Relaxed structures: I23 Bi12SiO20(100) on R-3m B(01-12)

1 cell of Bi12SiO20(100) on 4 of B(01-12), with [010] along [2-1-10]; the film is strained by +0.1% and −2.8% in the plane and +1.0% along its normal. The learned potential PET-MAD placed the film on the substrate, for up to three pairs of terminations. DFT then relaxed up to 6 Å on each side of the interface, with the rest of the substrate held and the rest of the film rigid, and the same atoms of each slab alone.

The strained slab of I23 Bi12SiO20(100) alone (48 Bi, 80 O and 4 Si atoms), relaxed in r2SCAN+rVV10:
132
Lattice="9.792 0 0 0 10.0747 0 0 0 33.6" pbc="T T F"
O 9.236 2.257 6.977
O 9.34 5.448 7.001
Bi 1.14 3.774 7.444
Bi 7.648 3.931 7.428
Bi 4.631 2.028 7.549
Bi 4.17 5.65 7.553
O 6.444 0.938 7.797
O 2.353 6.728 7.794
O 7.987 8.627 7.926
O 0.769 9.104 7.95
O 5.641 3.685 8.307
O 3.164 3.98 8.293
Bi 9.322 0.768 8.483
Bi 9.23 6.935 8.509
O 1.437 1.899 8.662
O 7.332 5.78 8.665
Bi 2.561 8.618 8.814
Bi 6.213 9.13 8.819
O 4.24 1.223 9.406
O 4.549 6.447 9.415
O 8.243 3.086 9.463
O 0.565 4.592 9.479
Bi 2.501 2.075 10.525
Si 9.295 3.835 10.492
Bi 6.287 5.592 10.533
O 6.925 0.117 10.555
O 1.874 7.552 10.557
O 1.857 0.126 10.824
Bi 6.101 2.042 10.821
Bi 2.696 5.626 10.822
O 6.94 7.54 10.828
O 0.316 2.804 11.458
O 8.474 4.861 11.456
O 4.535 1.222 12.061
O 4.263 6.449 12.064
Bi 9.162 0.629 12.446
Bi 9.425 7.035 12.448
Bi 6.082 8.69 12.495
Bi 2.713 9.049 12.49
O 7.354 1.852 12.667
O 1.445 5.813 12.669
O 3.097 3.688 13.144
O 5.702 3.974 13.148
O 0.806 8.713 13.245
O 7.991 9.025 13.248
O 2.449 0.778 13.742
O 6.349 6.89 13.746
Bi 7.603 3.666 13.906
Bi 1.198 3.998 13.908
Bi 4.282 2.011 13.966
Bi 4.521 5.658 13.967
O 9.4 1.355 14.397
O 9.191 6.306 14.4
O 3.499 7.892 14.779
O 5.302 9.846 14.777
Bi 1.291 0.543 15.615
O 6.785 2.483 15.607
O 2.02 5.181 15.607
Bi 7.515 7.122 15.619
Si 4.401 8.87 15.745
Bi 7.526 0.549 15.882
O 2.009 2.489 15.886
O 6.792 5.178 15.883
Bi 1.276 7.113 15.878
O 5.367 7.963 16.718
O 3.431 9.781 16.713
O 9.171 1.376 17.113
O 9.42 6.292 17.11
Bi 4.529 1.997 17.535
Bi 4.266 5.666 17.533
Bi 1.186 3.653 17.582
Bi 7.609 4.012 17.576
O 6.341 0.775 17.755
O 2.458 6.89 17.754
O 7.993 8.725 18.231
O 0.806 9.011 18.235
O 5.702 3.676 18.331
O 3.095 3.988 18.334
O 1.453 1.853 18.833
O 7.345 5.815 18.828
Bi 2.707 8.703 18.993
Bi 6.094 9.035 18.995
Bi 9.417 0.621 19.054
Bi 9.178 7.048 19.053
O 4.295 1.269 19.487
O 4.504 6.392 19.484
O 8.395 2.855 19.866
O 0.406 4.809 19.864
O 6.916 0.143 20.693
Bi 2.619 2.085 20.706
Bi 6.187 5.58 20.702
O 1.889 7.52 20.694
Si 9.297 3.833 20.831
O 1.896 0.14 20.97
Bi 6.172 2.075 20.965
Bi 2.63 5.587 20.968
O 6.905 7.526 20.973
O 0.43 2.851 21.783
O 8.369 4.819 21.779
O 4.524 1.248 22.211
O 4.279 6.416 22.211
Bi 9.246 0.801 22.622
Bi 9.346 6.864 22.626
Bi 6.051 8.702 22.641
Bi 2.748 9.035 22.638
O 7.516 1.985 22.676
O 1.283 5.677 22.677
O 3.106 3.752 23.301
O 5.692 3.907 23.301
O 0.957 8.37 23.597
O 7.844 9.368 23.595
O 2.353 0.705 23.915
O 6.45 6.956 23.915
Bi 4.295 2.082 24.185
Bi 4.505 5.579 24.183
Bi 7.546 3.683 24.258
Bi 1.254 3.977 24.259
O 9.358 1.296 24.686
O 9.238 6.368 24.691
O 3.394 7.995 24.819
O 5.413 9.739 24.823
O 6.634 2.137 25.391
O 2.168 5.523 25.388
Bi 7.506 0.301 25.541
Bi 1.301 7.361 25.541
O 2.292 2.675 25.812
O 6.503 4.982 25.812
Si 4.401 8.867 25.812
Bi 1.618 0.768 25.931
Bi 7.182 6.888 25.935
O 5.323 7.829 26.635
O 3.472 9.899 26.636
